Relaxed crystal structures

HfPt4 (P4/mmm), relaxed in r2SCAN:
{"group": "P4/mmm", "cell": {"a": 3.988, "c": 20.045}, "sites": [["Hf", "2g", 0, 0, 0.1959], ["Hf", "2g", 0, 0, 0.3991], ["Pt", "1a", 0, 0, 0], ["Pt", "1c", 0.5, 0.5, 0], ["Pt", "2e", 0, 0.5, 0.5], ["Pt", "2h", 0.5, 0.5, 0.2002], ["Pt", "2h", 0.5, 0.5, 0.4], ["Pt", "4i", 0, 0.5, 0.101], ["Pt", "4i", 0, 0.5, 0.3]]}

Hf2Ir6B (P4/mmm), relaxed in r2SCAN:
{"group": "P4/mmm", "cell": {"a": 5.66, "c": 4.081}, "sites": [["Hf", "2e", 0, 0.5, 0.5], ["Ir", "1b", 0, 0, 0.5], ["Ir", "1d", 0.5, 0.5, 0.5], ["Ir", "4j", 0.2582, 0.2582, 0], ["B", "1a", 0, 0, 0]]}

HfTaIr6 (P4/mmm), relaxed in r2SCAN:
{"group": "P4/mmm", "cell": {"a": 3.919, "c": 7.843}, "sites": [["Hf", "1a", 0, 0, 0], ["Ta", "1b", 0, 0, 0.5], ["Ir", "1c", 0.5, 0.5, 0], ["Ir", "1d", 0.5, 0.5, 0.5], ["Ir", "4i", 0, 0.5, 0.2558]]}

HfTaIr6 (P4/mmm), relaxed in PBE:
{"group": "P4/mmm", "cell": {"a": 3.944, "c": 7.894}, "sites": [["Hf", "1a", 0, 0, 0], ["Ta", "1b", 0, 0, 0.5], ["Ir", "1c", 0.5, 0.5, 0], ["Ir", "1d", 0.5, 0.5, 0.5], ["Ir", "4i", 0, 0.5, 0.2558]]}

HfIr5Be2 (P4/mmm), relaxed in r2SCAN:
{"group": "P4/mmm", "cell": {"a": 3.964, "c": 6.657}, "sites": [["Hf", "1a", 0, 0, 0], ["Ir", "1c", 0.5, 0.5, 0], ["Ir", "4i", 0, 0.5, 0.2933], ["Be", "1b", 0, 0, 0.5], ["Be", "1d", 0.5, 0.5, 0.5]]}

Hf2Os2Ir4B (P4/mmm), relaxed in r2SCAN:
{"group": "P4/mmm", "cell": {"a": 5.687, "c": 8.052}, "sites": [["Hf", "4i", 0, 0.5, 0.247], ["Os", "4j", 0.2588, 0.2588, 0], ["Ir", "4k", 0.2424, 0.2424, 0.5], ["Ir", "2g", 0, 0, 0.2576], ["Ir", "2h", 0.5, 0.5, 0.2414], ["B", "1a", 0, 0, 0], ["B", "1d", 0.5, 0.5, 0.5]]}

HfOs2IrB (P4/mmm), relaxed in r2SCAN:
{"group": "P4/mmm", "cell": {"a": 4.134, "c": 4.08}, "sites": [["Hf", "1a", 0, 0, 0], ["Ir", "1c", 0.5, 0.5, 0], ["Os", "2e", 0, 0.5, 0.5], ["B", "1d", 0.5, 0.5, 0.5]]}

HfTaOs6B (P4/mmm), relaxed in r2SCAN:
{"group": "P4/mmm", "cell": {"a": 5.615, "c": 8.17}, "sites": [["Hf", "2f", 0, 0.5, 0], ["Ta", "2e", 0, 0.5, 0.5], ["Os", "1a", 0, 0, 0], ["Os", "1b", 0, 0, 0.5], ["Os", "1c", 0.5, 0.5, 0], ["Os", "1d", 0.5, 0.5, 0.5], ["Os", "8r", 0.2626, 0.2626, 0.2568], ["B", "2g", 0, 0, 0.249]]}

Hf2Os5B2 (P4/mmm), relaxed in r2SCAN:
{"group": "P4/mmm", "cell": {"a": 9.11, "c": 3.037}, "sites": [["Hf", "4k", 0.2161, 0.2161, 0.5], ["Os", "1a", 0, 0, 0], ["Os", "4l", 0.3494, 0, 0], ["Os", "4n", 0.2672, 0.5, 0], ["Os", "1d", 0.5, 0.5, 0.5], ["B", "4o", 0.1006, 0.5, 0.5]]}

HfW4Re3Os2 (P4/mmm), relaxed in r2SCAN:
{"group": "P4/mmm", "cell": {"a": 3.145, "c": 15.795}, "sites": [["Hf", "1a", 0, 0, 0], ["Os", "2h", 0.5, 0.5, 0.105], ["W", "2g", 0, 0, 0.2071], ["Re", "2h", 0.5, 0.5, 0.3033], ["W", "2g", 0, 0, 0.4011], ["Re", "1d", 0.5, 0.5, 0.5]]}

HfW7Os2 (P4/mmm), relaxed in r2SCAN:
{"group": "P4/mmm", "cell": {"a": 3.172, "c": 15.886}, "sites": [["Hf", "1a", 0, 0, 0], ["Os", "2h", 0.5, 0.5, 0.1033], ["W", "2g", 0, 0, 0.2048], ["W", "2h", 0.5, 0.5, 0.3009], ["W", "2g", 0, 0, 0.4007], ["W", "1d", 0.5, 0.5, 0.5]]}

Hf2Os4Ir2B (P4/mmm), relaxed in r2SCAN:
{"group": "P4/mmm", "cell": {"a": 5.691, "c": 8.057}, "sites": [["Hf", "4i", 0, 0.5, 0.2468], ["Os", "4j", 0.26, 0.26, 0], ["Ir", "4k", 0.241, 0.241, 0.5], ["Os", "2g", 0, 0, 0.2586], ["Os", "2h", 0.5, 0.5, 0.2386], ["B", "1a", 0, 0, 0], ["B", "1d", 0.5, 0.5, 0.5]]}

Hf2Os2Ir4B (I4/mmm), relaxed in r2SCAN:
{"group": "I4/mmm", "cell": {"a": 5.666, "c": 8.108}, "sites": [["Hf", "4d", 0, 0.5, 0.25], ["Os", "4e", 0, 0, 0.2567], ["Ir", "8h", 0.2587, 0.2587, 0], ["B", "2a", 0, 0, 0]]}

Hf2Os2Ir4B (Imm2), relaxed in r2SCAN:
{"group": "Imm2", "cell": {"a": 8.033, "b": 5.685, "c": 5.703}, "sites": [["Hf", "4c", 0.2501, 0, 0.5], ["Os", "4d", 0, 0.2579, 0.2572], ["Ir", "4d", 0, 0.2576, 0.7415], ["Ir", "4c", 0.2584, 0, 0], ["B", "2a", 0, 0, 0.0014]]}
